Relaxed structures from a DFT study of Ti on Mo's site beside a vacancy of Te in free-standing monolayer 2H-MoTe2

They can include metastable forms and reference structures, such as a clean host or a free molecule. Learned potentials proposed many of the starting structures, and made any amorphous part.

A slab (Mo35Te71Ti), relaxed in r2SCAN+rVV10:
107
Lattice="21.2375 0 0 -10.6187 18.3922 0 0 0 20" pbc="T T F"
Te 7.08 2.046 8.121
Te 10.62 2.046 8.136
Te 14.16 2.046 8.119
Te -1.754 5.071 8.12
Te 1.759 5.072 8.121
Te 8.848 5.117 8.104
Te 12.392 5.117 8.103
Te -3.533 8.176 8.107
Te 3.537 8.176 8.108
Te 7.08 8.185 8.102
Te 10.62 8.19 8.121
Te 14.161 8.185 8.1
Te -5.3 11.243 8.134
Te -1.762 11.23 8.117
Te 1.766 11.23 8.117
Te 5.303 11.243 8.135
Te 8.852 11.263 8.11
Te 12.388 11.263 8.11
Te -7.061 14.308 8.117
Te -3.536 14.31 8.124
Te 0.001 14.302 8.143
Te 3.539 14.31 8.124
Te 7.064 14.307 8.117
Te -1.772 17.372 8.12
Te 1.775 17.372 8.12
Te 3.509 2.045 8.152
Te 17.731 2.045 8.151
Te 5.294 5.105 8.167
Te 15.947 5.105 8.165
Te 0.002 8.112 8.192
Te 10.62 14.373 8.22
Te -8.848 17.404 8.165
Te -5.338 17.397 8.206
Te 5.341 17.396 8.205
Te 8.851 17.405 8.164
Mo 7.117 0.025 9.935
Mo 14.123 0.025 9.933
Mo 5.314 3.028 9.939
Mo 15.926 3.027 9.937
Mo 8.837 3.087 9.913
Mo 12.404 3.087 9.912
Mo 10.621 6.128 9.901
Mo -3.481 6.163 9.924
Mo 3.485 6.164 9.926
Mo 7.101 6.156 9.908
Mo 14.14 6.156 9.907
Mo -1.8 9.198 9.924
Mo 1.804 9.198 9.925
Mo 5.308 9.176 9.91
Mo 8.835 9.216 9.903
Mo 12.406 9.216 9.903
Mo 15.933 9.175 9.909
Mo 0.002 12.236 9.921
Mo 10.62 12.247 9.922
Mo -7.079 12.268 9.917
Mo -3.512 12.265 9.919
Mo 3.515 12.265 9.919
Mo 7.083 12.268 9.918
Mo -5.303 15.289 9.94
Mo -1.778 15.336 9.924
Mo 1.781 15.336 9.924
Mo 5.306 15.289 9.939
Mo 0.001 18.375 9.919
Mo 3.507 0.072 10.002
Mo 17.733 0.071 10.001
Mo 1.921 3.18 10.019
Mo 19.321 3.179 10.018
Mo 0.002 6 9.96
Mo -8.738 15.345 9.964
Mo 8.741 15.345 9.964
Ti 10.619 17.977 10.114
Te 0.001 1.967 11.319
Te 7.107 2.058 11.736
Te 10.621 2.053 11.69
Te 14.134 2.058 11.735
Te 5.315 5.126 11.681
Te 8.856 5.126 11.708
Te 12.386 5.126 11.707
Te 15.926 5.126 11.679
Te 0.002 8.147 11.68
Te -3.55 8.19 11.731
Te 3.553 8.191 11.732
Te 7.088 8.186 11.71
Te 10.621 8.187 11.681
Te 14.153 8.186 11.709
Te -5.299 11.231 11.693
Te -1.764 11.233 11.725
Te 1.767 11.234 11.726
Te 5.303 11.232 11.694
Te 8.849 11.243 11.716
Te 12.392 11.243 11.715
Te -3.521 14.295 11.73
Te 0.002 14.299 11.703
Te 3.524 14.296 11.73
Te 10.62 14.326 11.678
Te -5.282 17.371 11.709
Te -1.756 17.37 11.73
Te 1.76 17.37 11.73
Te 5.285 17.372 11.709
Te 3.599 2.067 11.817
Te 17.641 2.067 11.815
Te -1.809 5.144 11.815
Te 1.812 5.145 11.817
Te -7.035 14.263 11.76
Te 7.038 14.263 11.76
Te -8.747 17.285 11.899
Te 8.75 17.285 11.9

A slab (Mo35Te71Ti, charge +1, net moment 1 μB), relaxed in r2SCAN+rVV10:
107
Lattice="21.2375 0 0 -10.6187 18.3922 0 0 0 20" pbc="T T F"
Te 3.514 2.044 8.142
Te 7.085 2.048 8.104
Te 10.62 2.047 8.11
Te 14.161 2.047 8.107
Te -1.754 5.091 8.077
Te 1.761 5.08 8.096
Te 5.299 5.105 8.14
Te 8.851 5.113 8.091
Te 12.393 5.112 8.096
Te 15.946 5.104 8.138
Te -3.54 8.178 8.093
Te 3.542 8.179 8.086
Te 7.083 8.18 8.088
Te 10.62 8.176 8.093
Te 14.157 8.18 8.087
Te -5.306 11.246 8.102
Te -1.768 11.238 8.096
Te 1.769 11.238 8.097
Te 5.308 11.242 8.1
Te 8.854 11.248 8.1
Te 12.386 11.246 8.1
Te -7.095 14.32 8.132
Te -3.55 14.318 8.11
Te -0.001 14.308 8.112
Te 3.549 14.314 8.11
Te 7.095 14.316 8.133
Te 10.626 14.331 8.147
Te -8.861 17.415 8.131
Te -1.775 17.376 8.107
Te 1.774 17.377 8.111
Te 17.74 2.044 8.164
Te 0.003 8.121 8.158
Te -5.34 17.407 8.173
Te 5.321 17.393 8.15
Te 8.866 17.417 8.176
Mo 7.103 0.026 9.918
Mo 10.617 -0.002 9.903
Mo 14.146 0.019 9.919
Mo 5.321 3.034 9.92
Mo 15.919 3.042 9.925
Mo 8.846 3.08 9.899
Mo 12.396 3.074 9.901
Mo -0.004 6.012 9.933
Mo -3.485 6.15 9.903
Mo 7.095 6.148 9.892
Mo 10.62 6.132 9.889
Mo 14.153 6.15 9.894
Mo 3.494 6.16 9.901
Mo -1.795 9.201 9.899
Mo 1.802 9.198 9.899
Mo 5.31 9.188 9.89
Mo 8.851 9.2 9.889
Mo 12.39 9.198 9.889
Mo 15.925 9.19 9.89
Mo 7.076 12.247 9.901
Mo -3.531 12.266 9.897
Mo -0.001 12.251 9.897
Mo 3.535 12.263 9.897
Mo 10.622 12.262 9.911
Mo 14.159 12.251 9.901
Mo -5.314 15.322 9.923
Mo -1.776 15.334 9.904
Mo 1.775 15.331 9.904
Mo 5.309 15.33 9.922
Mo 3.501 0.049 9.986
Mo 17.692 0.004 9.983
Mo 1.909 3.181 9.99
Mo 19.344 3.234 10.004
Mo -8.848 15.341 9.956
Mo 8.858 15.323 9.955
Ti 10.682 17.964 10.12
Te 0.001 1.982 11.328
Te 7.108 2.059 11.721
Te 10.619 2.052 11.69
Te 14.135 2.056 11.722
Te 5.313 5.126 11.67
Te 8.854 5.123 11.693
Te 12.388 5.122 11.691
Te 15.93 5.127 11.677
Te -3.551 8.194 11.702
Te 0.003 8.156 11.661
Te 3.553 8.193 11.707
Te 7.086 8.182 11.69
Te 10.62 8.175 11.683
Te 14.154 8.183 11.693
Te -5.301 11.234 11.688
Te -1.767 11.24 11.698
Te 1.769 11.239 11.696
Te 5.302 11.23 11.69
Te 8.847 11.228 11.697
Te 12.393 11.226 11.698
Te -7.062 14.272 11.717
Te -3.532 14.301 11.706
Te -0.001 14.301 11.69
Te 3.532 14.297 11.704
Te 7.063 14.269 11.715
Te 10.625 14.28 11.731
Te -5.283 17.38 11.708
Te -1.76 17.371 11.709
Te 1.758 17.37 11.706
Te 5.265 17.363 11.73
Te 3.594 2.071 11.784
Te 17.65 2.054 11.773
Te -1.805 5.172 11.813
Te 1.81 5.15 11.786
Te -8.744 17.286 11.923
Te 8.754 17.293 11.87

A slab (Mo35Te71Ti, charge +1, net moment 3 μB), relaxed in r2SCAN+rVV10:
107
Lattice="21.2375 0 0 -10.6187 18.3922 0 0 0 20" pbc="T T F"
Te 7.061 2.052 8.149
Te 10.62 2.05 8.131
Te 14.179 2.052 8.148
Te -1.729 5.078 8.126
Te 1.731 5.078 8.125
Te 8.844 5.113 8.133
Te 12.396 5.113 8.133
Te -3.533 8.163 8.144
Te 3.535 8.163 8.144
Te 7.079 8.176 8.127
Te 10.62 8.177 8.122
Te 14.161 8.176 8.127
Te -5.305 11.24 8.13
Te -1.767 11.235 8.136
Te 1.769 11.235 8.136
Te 5.307 11.24 8.13
Te 8.852 11.247 8.138
Te 12.387 11.246 8.138
Te -3.548 14.313 8.145
Te 0.001 14.306 8.138
Te 3.55 14.312 8.145
Te -1.774 17.379 8.142
Te 1.776 17.379 8.142
Te 3.464 2.05 8.21
Te 17.776 2.049 8.21
Te 5.284 5.106 8.159
Te 15.957 5.106 8.16
Te 0.001 8.127 8.191
Te -7.095 14.318 8.164
Te 7.097 14.318 8.164
Te 10.62 14.33 8.164
Te -8.863 17.419 8.188
Te -5.32 17.389 8.162
Te 5.322 17.388 8.162
Te 8.864 17.417 8.189
Mo 7.079 0.01 9.946
Mo 10.62 0.013 9.932
Mo 14.161 0.01 9.946
Mo 8.85 3.069 9.931
Mo 12.391 3.069 9.931
Mo -3.488 6.121 9.95
Mo 3.492 6.12 9.949
Mo 7.071 6.139 9.93
Mo 10.62 6.14 9.923
Mo 14.169 6.139 9.93
Mo -1.784 9.197 9.941
Mo 1.786 9.197 9.941
Mo 5.314 9.195 9.928
Mo 8.854 9.193 9.924
Mo 12.386 9.193 9.924
Mo 15.926 9.194 9.928
Mo -7.07 12.25 9.934
Mo 7.071 12.25 9.934
Mo -3.538 12.258 9.931
Mo 0.001 12.259 9.932
Mo 3.54 12.258 9.931
Mo 10.62 12.271 9.941
Mo -5.313 15.34 9.949
Mo -1.768 15.33 9.934
Mo 1.77 15.329 9.934
Mo 5.314 15.34 9.949
Mo 3.557 0.005 9.997
Mo 17.682 0.003 9.997
Mo 5.293 3.066 9.958
Mo 15.946 3.064 9.958
Mo 0.002 6.04 9.989
Mo 8.863 15.329 9.977
Mo 12.376 15.33 9.977
Mo -1.82 3.222 10.052
Mo 1.821 3.221 10.052
Ti 10.621 18.141 10.118
Te 0.001 2.037 11.64
Te 7.091 2.056 11.74
Te 10.62 2.053 11.729
Te 14.149 2.056 11.74
Te 5.305 5.124 11.731
Te 8.851 5.118 11.719
Te 12.389 5.118 11.719
Te 15.935 5.123 11.731
Te -3.549 8.185 11.735
Te 0.001 8.174 11.72
Te 3.551 8.184 11.734
Te 7.085 8.18 11.725
Te 10.62 8.175 11.723
Te 14.155 8.179 11.725
Te -5.303 11.234 11.73
Te -1.768 11.245 11.733
Te 1.771 11.244 11.733
Te 5.305 11.234 11.73
Te 8.847 11.231 11.726
Te 12.392 11.231 11.726
Te -7.069 14.281 11.74
Te -3.534 14.301 11.73
Te 0.001 14.305 11.728
Te 3.536 14.301 11.73
Te 7.071 14.281 11.741
Te -1.76 17.374 11.731
Te 1.762 17.374 11.731
Te 3.558 2.053 11.799
Te 17.681 2.052 11.8
Te 10.62 14.291 11.763
Te -5.274 17.365 11.762
Te 5.275 17.365 11.762
Te -1.79 5.161 11.862
Te 1.794 5.16 11.861
Te -8.774 17.316 11.878
Te 8.776 17.316 11.877

A slab (Mo35Te71Ti, charge +1, net moment 5 μB), relaxed in r2SCAN+rVV10:
107
Lattice="21.2375 0 0 -10.6187 18.3922 0 0 0 20" pbc="T T F"
Te 10.618 2.047 8.137
Te 8.843 5.111 8.138
Te 12.393 5.111 8.137
Te 7.074 8.167 8.129
Te 10.618 8.175 8.13
Te 14.161 8.167 8.13
Te -5.305 11.235 8.137
Te -1.766 11.232 8.135
Te 1.765 11.232 8.134
Te 5.303 11.235 8.136
Te 8.847 11.244 8.131
Te 12.389 11.244 8.129
Te -7.062 14.301 8.115
Te -3.539 14.31 8.144
Te -0.001 14.304 8.139
Te 3.537 14.309 8.144
Te 7.061 14.301 8.115
Te -1.768 17.377 8.138
Te 1.767 17.377 8.138
Te 3.486 2.044 8.174
Te 17.75 2.044 8.175
Te 7.062 2.05 8.164
Te 14.174 2.051 8.163
Te -1.741 5.061 8.178
Te 1.74 5.06 8.178
Te 5.28 5.098 8.186
Te 15.956 5.098 8.188
Te -0.001 8.145 8.194
Te -3.534 8.158 8.154
Te 3.533 8.157 8.155
Te 10.618 14.336 8.157
Te -8.834 17.407 8.192
Te -5.304 17.383 8.166
Te 5.303 17.383 8.166
Te 8.834 17.408 8.194
Mo 10.618 0.004 9.937
Mo 8.855 3.071 9.938
Mo 12.381 3.071 9.938
Mo 7.079 6.136 9.943
Mo 10.618 6.135 9.929
Mo 14.155 6.137 9.943
Mo 1.783 9.207 9.95
Mo 5.317 9.192 9.933
Mo 8.842 9.196 9.924
Mo 12.393 9.199 9.924
Mo 15.919 9.191 9.934
Mo -7.08 12.273 9.927
Mo -3.531 12.258 9.931
Mo 0 12.257 9.934
Mo 3.53 12.257 9.931
Mo 7.076 12.273 9.927
Mo 10.62 12.27 9.926
Mo -8.791 15.286 9.948
Mo -5.322 15.321 9.942
Mo -1.765 15.335 9.935
Mo 1.764 15.335 9.935
Mo 5.321 15.322 9.942
Mo 8.79 15.287 9.948
Mo 3.584 0.036 9.989
Mo 17.653 0.035 9.988
Mo 5.285 3.044 9.979
Mo 15.951 3.042 9.979
Mo -3.503 6.135 9.978
Mo 0 6.089 10.001
Mo 3.503 6.132 9.978
Mo -1.787 9.207 9.95
Ti 10.621 18.302 10.045
Mo -3.522 18.388 9.951
Mo 3.521 18.39 9.951
Mo 1.987 3.201 10.114
Mo 19.25 3.203 10.114
Te 0 2.099 11.601
Te 7.106 2.046 11.745
Te 10.618 2.046 11.736
Te 14.13 2.046 11.746
Te 5.314 5.119 11.745
Te 8.855 5.116 11.733
Te 12.38 5.116 11.733
Te 15.922 5.12 11.744
Te -0.001 8.198 11.739
Te 3.554 8.2 11.749
Te 7.086 8.181 11.734
Te 10.618 8.181 11.719
Te 14.15 8.182 11.734
Te -5.311 11.241 11.721
Te 5.309 11.24 11.722
Te 8.848 11.241 11.717
Te 12.387 11.241 11.719
Te -1.77 11.251 11.741
Te 1.768 11.251 11.741
Te -3.532 14.301 11.726
Te -0.001 14.304 11.729
Te 3.531 14.301 11.726
Te 10.618 14.31 11.722
Te -1.754 17.367 11.743
Te 1.754 17.367 11.743
Te -3.556 8.2 11.751
Te -7.055 14.275 11.76
Te 7.054 14.275 11.76
Te -8.799 17.322 11.793
Te 8.798 17.323 11.792
Te -5.271 17.354 11.753
Te 5.27 17.354 11.753
Te 3.622 2.016 11.878
Te 17.615 2.017 11.878
Te -1.788 5.201 11.885
Te 1.788 5.199 11.885

A slab (Mo35Te71Ti, charge +1, net moment 1 μB), relaxed in HSE06:
107
Lattice="21.0747 0 0 -10.5374 18.2512 0 0 0 20" pbc="T T F"
Te 7.028 2.028 8.115
Te 10.535 2.03 8.116
Te 14.053 2.027 8.117
Te 1.743 5.04 8.104
Te -1.735 5.06 8.065
Te 5.256 5.06 8.148
Te 8.78 5.069 8.102
Te 12.299 5.066 8.112
Te 15.823 5.06 8.14
Te -3.515 8.107 8.104
Te 3.515 8.111 8.09
Te 7.029 8.111 8.096
Te 10.537 8.106 8.1
Te 14.046 8.11 8.092
Te -5.269 11.156 8.105
Te -1.758 11.151 8.095
Te 1.755 11.152 8.098
Te 5.267 11.15 8.099
Te 8.787 11.157 8.106
Te 12.291 11.152 8.107
Te -7.045 14.21 8.137
Te -3.526 14.206 8.115
Te -0.006 14.197 8.111
Te 3.517 14.199 8.11
Te 7.043 14.207 8.141
Te 10.554 14.213 8.142
Te -1.763 17.241 8.112
Te 1.756 17.242 8.121
Te 5.255 17.242 8.122
Te -8.794 17.275 8.116
Te 3.489 2.03 8.157
Te 17.601 2.027 8.194
Te 0.005 8.069 8.152
Te -5.298 17.268 8.17
Te 8.795 17.286 8.197
Mo 7.045 0.017 9.917
Mo 10.53 0 9.903
Mo 14.051 0.007 9.917
Mo 5.282 3.01 9.926
Mo 12.298 3.036 9.904
Mo 15.782 3.03 9.93
Mo 8.778 3.051 9.903
Mo -0.009 5.985 9.924
Mo -3.46 6.084 9.902
Mo 3.466 6.11 9.902
Mo 7.038 6.097 9.895
Mo 10.536 6.081 9.892
Mo 14.055 6.1 9.896
Mo -1.777 9.132 9.893
Mo 1.787 9.13 9.892
Mo 5.269 9.117 9.887
Mo 8.784 9.125 9.888
Mo 12.294 9.119 9.889
Mo 15.795 9.118 9.887
Mo 7.018 12.149 9.895
Mo -3.506 12.167 9.892
Mo -0.005 12.158 9.89
Mo 3.511 12.165 9.89
Mo 10.542 12.17 9.908
Mo 14.049 12.154 9.898
Mo -5.278 15.205 9.919
Mo -1.763 15.214 9.9
Mo 1.757 15.205 9.898
Mo 5.258 15.224 9.913
Mo 8.816 15.191 9.948
Mo 3.48 0.029 9.981
Mo -1.849 3.242 10.01
Mo 1.875 3.15 9.997
Mo 12.282 15.22 9.954
Mo 6.972 18.199 9.968
Ti 10.659 17.834 10.117
Te -0.001 1.991 11.439
Te 7.052 2.035 11.716
Te 10.534 2.031 11.689
Te 14.027 2.03 11.718
Te 17.524 2.011 11.739
Te 5.269 5.085 11.667
Te 8.784 5.079 11.689
Te 12.295 5.077 11.681
Te 15.81 5.085 11.68
Te -3.523 8.128 11.683
Te 0.005 8.103 11.65
Te 3.523 8.13 11.695
Te 7.029 8.118 11.681
Te 10.537 8.108 11.678
Te 14.046 8.117 11.687
Te -5.262 11.145 11.678
Te 5.261 11.142 11.68
Te 8.778 11.14 11.685
Te 12.298 11.134 11.688
Te -1.755 11.153 11.686
Te 1.754 11.154 11.681
Te -7.012 14.161 11.706
Te -3.508 14.187 11.692
Te -0.004 14.187 11.68
Te 3.503 14.181 11.689
Te 7.01 14.162 11.692
Te 10.547 14.164 11.729
Te -5.242 17.238 11.704
Te -1.748 17.232 11.701
Te 1.742 17.231 11.69
Te 5.208 17.211 11.74
Te 3.562 2.042 11.772
Te -1.786 5.149 11.816
Te 1.788 5.115 11.771
Te 8.686 17.162 11.827
Te -8.676 17.151 11.935

A slab (Mo35Te71Ti, charge +1, net moment 3 μB), relaxed in HSE06:
107
Lattice="21.0747 0 0 -10.5374 18.2512 0 0 0 20" pbc="T T F"
Te 10.537 2.034 8.143
Te -1.719 5.044 8.126
Te 1.719 5.044 8.126
Te 8.774 5.073 8.147
Te 12.301 5.073 8.147
Te 7.026 8.113 8.139
Te 10.538 8.113 8.136
Te 14.049 8.113 8.139
Te -1.755 11.148 8.146
Te 1.755 11.148 8.146
Te -5.265 11.151 8.143
Te 5.266 11.151 8.144
Te 0 14.194 8.148
Te 3.449 2.031 8.224
Te 7.008 2.034 8.16
Te 14.067 2.035 8.16
Te 17.626 2.03 8.223
Te 5.243 5.069 8.169
Te 15.832 5.069 8.17
Te -3.508 8.101 8.155
Te 0 8.065 8.203
Te 3.508 8.101 8.155
Te 8.784 11.159 8.152
Te 12.291 11.159 8.152
Te -7.04 14.206 8.176
Te -3.521 14.2 8.156
Te 3.521 14.2 8.156
Te 7.04 14.206 8.177
Te 10.538 14.218 8.177
Te -5.27 17.247 8.163
Te -1.759 17.243 8.153
Te 1.759 17.243 8.152
Te 5.269 17.247 8.163
Te -8.788 17.275 8.201
Te 8.786 17.274 8.2
Mo 7.023 0.004 9.949
Mo 10.537 0.011 9.935
Mo 14.052 0.004 9.949
Mo 8.781 3.044 9.935
Mo 12.294 3.044 9.935
Mo 7.014 6.093 9.935
Mo 10.537 6.09 9.929
Mo 14.06 6.093 9.935
Mo -1.774 9.127 9.944
Mo 1.773 9.127 9.944
Mo 5.273 9.12 9.933
Mo 8.785 9.122 9.931
Mo 12.29 9.122 9.931
Mo 15.802 9.12 9.933
Mo -7.015 12.155 9.94
Mo -3.511 12.162 9.936
Mo 0 12.162 9.936
Mo 3.511 12.162 9.936
Mo 7.015 12.155 9.94
Mo 10.538 12.177 9.949
Mo -1.755 15.21 9.937
Mo 1.755 15.21 9.937
Mo 5.26 3.048 9.962
Mo 15.815 3.047 9.962
Mo 0 5.988 9.989
Mo -3.462 6.074 9.953
Mo 3.463 6.074 9.953
Mo -5.27 15.224 9.953
Mo 5.27 15.225 9.953
Mo 8.795 15.204 9.984
Mo 12.281 15.203 9.983
Mo -6.986 18.242 9.996
Mo 6.986 18.242 9.996
Mo -1.8 3.209 10.052
Mo 1.799 3.208 10.051
Ti 10.535 17.984 10.128
Te 0 2.021 11.653
Te 7.037 2.037 11.736
Te 10.537 2.035 11.726
Te 14.037 2.037 11.736
Te 5.262 5.086 11.729
Te 8.781 5.077 11.717
Te 12.294 5.077 11.717
Te 15.813 5.086 11.729
Te -3.522 8.121 11.732
Te 0 8.109 11.712
Te 3.522 8.121 11.732
Te 7.03 8.116 11.724
Te 10.538 8.111 11.722
Te 14.045 8.116 11.724
Te -5.262 11.145 11.727
Te 5.262 11.145 11.727
Te 8.778 11.143 11.725
Te 12.297 11.143 11.725
Te -1.755 11.157 11.73
Te 1.755 11.157 11.73
Te -7.011 14.169 11.739
Te -3.506 14.189 11.726
Te 0 14.193 11.724
Te 3.506 14.189 11.726
Te 7.012 14.169 11.738
Te -1.746 17.239 11.727
Te 1.746 17.239 11.727
Te 3.534 2.031 11.783
Te 17.541 2.031 11.784
Te 10.538 14.179 11.764
Te -5.225 17.226 11.765
Te 5.224 17.226 11.765
Te -1.776 5.12 11.862
Te 1.776 5.12 11.862
Te -8.695 17.178 11.873
Te 8.694 17.178 11.874

A slab (Mo35Te71Ti, charge +1, net moment 5 μB), relaxed in HSE06:
107
Lattice="21.0747 0 0 -10.5374 18.2512 0 0 0 20" pbc="T T F"
Te 10.537 2.032 8.147
Te 8.776 5.07 8.149
Te 12.299 5.07 8.149
Te 7.022 8.101 8.138
Te 10.537 8.112 8.146
Te 14.053 8.101 8.138
Te -1.752 11.144 8.144
Te 1.752 11.144 8.143
Te 8.776 11.154 8.138
Te 12.299 11.154 8.138
Te -6.998 14.185 8.109
Te 0 14.192 8.149
Te 6.998 14.185 8.109
Te -1.752 17.243 8.148
Te 1.752 17.243 8.148
Te 3.467 2.032 8.196
Te 7.01 2.033 8.174
Te 14.065 2.033 8.174
Te 17.608 2.032 8.197
Te -1.73 5.022 8.179
Te 1.731 5.022 8.179
Te 5.24 5.064 8.197
Te 15.835 5.064 8.197
Te -3.505 8.093 8.164
Te 0 8.074 8.21
Te 3.505 8.093 8.164
Te -5.264 11.145 8.152
Te 5.264 11.145 8.152
Te -3.511 14.199 8.157
Te 3.511 14.199 8.157
Te 10.538 14.219 8.191
Te -5.257 17.243 8.168
Te 5.257 17.243 8.168
Te -8.759 17.264 8.208
Te 8.759 17.263 8.208
Mo 10.537 0.005 9.94
Mo 8.788 3.044 9.942
Mo 12.287 3.044 9.942
Mo 7.026 6.09 9.947
Mo 10.538 6.083 9.933
Mo 14.049 6.09 9.947
Mo 5.279 9.113 9.937
Mo 8.77 9.128 9.928
Mo 12.305 9.128 9.928
Mo 15.796 9.113 9.937
Mo -7.026 12.187 9.93
Mo -3.501 12.163 9.934
Mo 0 12.16 9.937
Mo 3.501 12.163 9.934
Mo 7.026 12.187 9.93
Mo 10.537 12.15 9.93
Mo -5.288 15.203 9.945
Mo -1.75 15.218 9.937
Mo 1.75 15.218 9.937
Mo 5.288 15.203 9.945
Mo 3.576 0.028 9.989
Mo 17.498 0.026 9.989
Mo 5.255 3.03 9.983
Mo 15.819 3.03 9.983
Mo 0 6.025 10.004
Mo -3.474 6.088 9.982
Mo 3.475 6.087 9.982
Mo -1.774 9.137 9.953
Mo 1.775 9.137 9.953
Mo -8.682 15.154 9.952
Mo 8.683 15.153 9.952
Mo -3.498 18.241 9.953
Mo 3.498 18.241 9.953
Mo 1.949 3.19 10.117
Mo 19.126 3.191 10.118
Ti 10.537 18.161 10.058
Te 0 2.08 11.64
Te 7.054 2.027 11.742
Te 10.537 2.03 11.733
Te 14.021 2.027 11.742
Te 5.274 5.085 11.743
Te 8.788 5.074 11.729
Te 12.287 5.074 11.729
Te 15.801 5.085 11.743
Te -3.526 8.137 11.747
Te 0 8.127 11.728
Te 3.526 8.136 11.747
Te 7.033 8.116 11.734
Te 10.537 8.117 11.711
Te 14.042 8.116 11.733
Te -5.268 11.15 11.713
Te -1.755 11.163 11.738
Te 1.755 11.163 11.738
Te 5.268 11.15 11.713
Te 8.777 11.15 11.718
Te 12.298 11.15 11.718
Te -3.504 14.191 11.719
Te 0 14.192 11.724
Te 3.504 14.19 11.719
Te 10.538 14.193 11.697
Te -1.739 17.233 11.738
Te 1.739 17.233 11.738
Te -6.989 14.158 11.775
Te 6.989 14.158 11.775
Te -8.72 17.182 11.787
Te -5.225 17.215 11.754
Te 5.224 17.215 11.755
Te 8.719 17.182 11.787
Te 3.596 2.001 11.86
Te 17.479 2.001 11.859
Te -1.777 5.16 11.891
Te 1.777 5.159 11.891

A slab (Mo35Te71Ti, charge +1, net moment 1 μB), relaxed in HSE06:
107
Lattice="21.0747 0 0 -10.5374 18.2512 0 0 0 20" pbc="T T F"
Te 7.023 2.032 8.133
Te 10.54 2.032 8.128
Te 14.059 2.032 8.141
Te -1.727 5.038 8.118
Te 1.728 5.056 8.105
Te 5.259 5.067 8.15
Te 8.782 5.07 8.129
Te 12.305 5.071 8.127
Te -3.507 8.102 8.132
Te 3.516 8.107 8.124
Te 7.033 8.114 8.115
Te 10.543 8.108 8.118
Te 14.053 8.109 8.122
Te -5.265 11.151 8.121
Te -1.756 11.152 8.122
Te 1.757 11.151 8.119
Te 5.269 11.153 8.123
Te 8.788 11.156 8.131
Te 12.292 11.155 8.127
Te -3.521 14.202 8.129
Te 0.001 14.196 8.128
Te 3.522 14.201 8.134
Te -1.758 17.244 8.134
Te 1.759 17.241 8.131
Te -5.266 17.253 8.143
Te 3.474 2.037 8.206
Te 17.61 2.023 8.19
Te 15.841 5.062 8.179
Te -0.001 8.07 8.182
Te -7.048 14.213 8.161
Te 7.042 14.205 8.16
Te 10.53 14.214 8.153
Te -8.801 17.299 8.189
Te 5.275 17.25 8.165
Te 8.782 17.262 8.167
Mo 7.025 0.011 9.93
Mo 10.54 0.004 9.918
Mo 14.037 0.008 9.934
Mo 5.286 3.04 9.941
Mo 8.78 3.04 9.919
Mo 12.293 3.045 9.92
Mo -3.449 6.098 9.949
Mo 3.474 6.082 9.92
Mo 7.025 6.098 9.913
Mo 10.544 6.085 9.911
Mo 14.052 6.094 9.922
Mo -5.269 9.123 9.914
Mo -1.779 9.137 9.923
Mo 1.781 9.132 9.917
Mo 5.279 9.118 9.909
Mo 8.789 9.12 9.91
Mo 12.293 9.123 9.911
Mo -7.018 12.152 9.915
Mo -3.511 12.169 9.912
Mo 0.002 12.162 9.912
Mo 3.51 12.164 9.913
Mo 7.021 12.151 9.92
Mo 10.542 12.178 9.928
Mo -5.264 15.229 9.929
Mo -1.758 15.209 9.915
Mo 1.757 15.211 9.917
Mo 5.269 15.213 9.937
Mo 17.547 0.001 9.986
Mo 15.803 3.015 9.956
Mo 1.812 3.201 10.02
Mo 0.007 5.991 9.96
Mo 8.803 15.201 9.97
Mo 12.254 15.213 9.964
Mo -6.989 18.228 9.982
Mo 19.165 3.223 10.063
Ti 10.487 17.906 10.127
Te -0.015 2.008 11.538
Te 7.046 2.035 11.728
Te 10.537 2.032 11.707
Te 14.02 2.03 11.73
Te 5.271 5.086 11.702
Te 8.785 5.078 11.698
Te 12.294 5.076 11.707
Te 15.814 5.084 11.703
Te -3.52 8.139 11.722
Te 0.004 8.112 11.681
Te 3.526 8.122 11.706
Te 7.033 8.117 11.705
Te 10.542 8.109 11.701
Te 14.048 8.118 11.707
Te 5.262 11.143 11.702
Te 8.782 11.139 11.705
Te 12.301 11.142 11.706
Te -5.261 11.15 11.704
Te -1.755 11.163 11.708
Te 1.756 11.156 11.706
Te -7.016 14.172 11.706
Te -3.507 14.19 11.706
Te -0.001 14.191 11.701
Te 3.503 14.185 11.71
Te 7.011 14.161 11.722
Te -5.218 17.224 11.746
Te -1.746 17.235 11.706
Te 1.742 17.232 11.714
Te 5.224 17.226 11.737
Te 3.544 2.027 11.751
Te 17.5 2.019 11.811
Te 1.791 5.124 11.814
Te 10.536 14.17 11.753
Te -1.762 5.155 11.866
Te -8.689 17.173 11.858
Te 8.682 17.163 11.895
